Relaxed structures from a DFT study of atomic O adsorbed on bare rutile GeO2(110)

They can include metastable forms and reference structures, such as a clean host or a free molecule. Learned potentials proposed many of the starting structures, and made any amorphous part.

A slab (Ge48O97, net moment 2 μB), relaxed in r2SCAN+rVV10 with the first 72 atoms held:
145
Lattice="10.6193 0 0 3.3333 10.0826 0 0 0 29" pbc="T T F"
O 6.471 0.84 5
O 8.796 2.521 5
O 11.121 4.201 5
O 2.828 5.881 5
O 5.153 7.562 5
O 7.479 9.242 5
Ge 5.308 0 6.067
Ge 7.633 1.681 6.067
Ge 9.959 3.361 6.067
Ge 12.284 5.041 6.067
Ge 3.99 6.722 6.067
Ge 6.316 8.402 6.067
O 8.778 0.096 6.162
O 4.163 1.584 6.163
O 11.103 1.776 6.162
O 6.489 3.264 6.163
O 2.809 3.457 6.162
O 8.814 4.944 6.163
O 5.135 5.137 6.162
O 11.139 6.625 6.163
O 7.46 6.818 6.162
O 2.846 8.305 6.163
O 9.786 8.498 6.162
O 5.171 9.986 6.163
Ge 10.618 0 6.459
Ge 2.324 1.68 6.459
Ge 4.649 3.361 6.459
Ge 6.975 5.041 6.459
Ge 9.3 6.722 6.459
Ge 11.626 8.402 6.459
O 6.47 0.84 7.44
O 8.796 2.52 7.44
O 11.121 4.2 7.44
O 2.827 5.881 7.44
O 5.153 7.561 7.44
O 7.478 9.242 7.44
O 10.617 0 8.256
O 2.323 1.68 8.256
O 4.649 3.361 8.256
O 6.974 5.041 8.256
O 9.299 6.722 8.256
O 11.625 8.402 8.256
Ge 6.47 0.84 9.282
Ge 8.795 2.52 9.282
Ge 11.121 4.2 9.282
Ge 2.827 5.881 9.282
Ge 5.152 7.561 9.282
Ge 7.478 9.242 9.282
O 8.347 0.692 9.391
O 4.593 0.988 9.39
O 10.672 2.372 9.391
O 6.918 2.668 9.39
O 2.378 4.053 9.391
O 9.244 4.349 9.39
O 4.704 5.733 9.391
O 11.569 6.029 9.39
O 7.029 7.413 9.391
O 3.276 7.71 9.39
O 9.355 9.094 9.391
O 5.601 9.39 9.39
Ge 1.161 0.84 9.512
Ge 3.486 2.52 9.512
Ge 5.811 4.201 9.512
Ge 8.137 5.881 9.512
Ge 10.462 7.562 9.512
Ge 12.788 9.242 9.512
O 10.617 -0.001 10.677
O 2.323 1.68 10.677
O 4.649 3.36 10.677
O 6.974 5.041 10.677
O 9.3 6.721 10.677
O 11.625 8.402 10.677
O 6.491 0.835 11.249
O 11.119 4.179 11.249
O 2.836 5.874 11.247
O 7.482 9.232 11.247
O 8.803 2.509 11.269
O 5.16 7.551 11.252
Ge 1.664 5.035 12.397
Ge 3.995 6.714 12.416
Ge 6.32 8.394 12.416
Ge 8.646 10.081 12.397
O 4.204 1.529 12.504
Ge 7.647 1.684 12.45
O 6.528 3.212 12.529
Ge 9.95 3.348 12.45
O 2.779 3.505 12.546
O 8.851 4.89 12.529
O 11.178 6.569 12.504
O 2.89 8.249 12.519
O 9.749 8.542 12.546
O 5.21 9.926 12.519
O 8.749 0.136 12.562
Ge 2.334 1.672 12.624
O 11.074 1.816 12.562
Ge 4.656 3.352 12.644
Ge 6.982 5.03 12.65
O 5.103 5.183 12.551
Ge 9.305 6.711 12.644
O 7.426 6.862 12.551
Ge 11.629 8.388 12.624
Ge 3.339 10.071 12.633
O 6.435 0.845 13.651
O 8.79 2.527 13.727
O 11.127 4.235 13.651
O 2.828 5.893 13.67
O 5.15 7.564 13.675
O 7.466 9.245 13.67
O 2.39 1.631 14.461
O 4.677 3.328 14.49
O 6.995 5.012 14.497
O 9.321 6.684 14.49
O 11.65 8.323 14.461
O 3.369 10.03 14.493
Ge 6.458 0.811 15.439
Ge 11.152 4.202 15.439
Ge 2.845 5.88 15.466
Ge 5.165 7.545 15.469
Ge 7.473 9.224 15.466
O 8.28 0.635 15.566
O 10.747 2.418 15.566
Ge 8.845 2.452 15.616
O 2.372 4.098 15.729
O 9.313 9.114 15.728
Ge 1.2 0.873 15.776
O 4.631 0.908 15.787
O 6.965 2.551 15.802
O 9.341 4.268 15.803
O 4.677 5.778 15.758
O 11.633 5.968 15.786
O 6.995 7.453 15.759
O 3.331 7.673 15.809
Ge 12.743 9.215 15.776
O 5.618 9.326 15.809
Ge 3.512 2.516 15.863
Ge 5.846 4.156 15.863
Ge 8.168 5.834 15.863
Ge 10.458 7.535 15.862
O 10.537 0.11 16.916
O 2.325 1.679 16.909
O 4.66 3.357 16.935
O 6.997 5.009 16.931
O 9.299 6.709 16.935
O 11.625 8.4 16.908
O 9.223 1.925 17.427
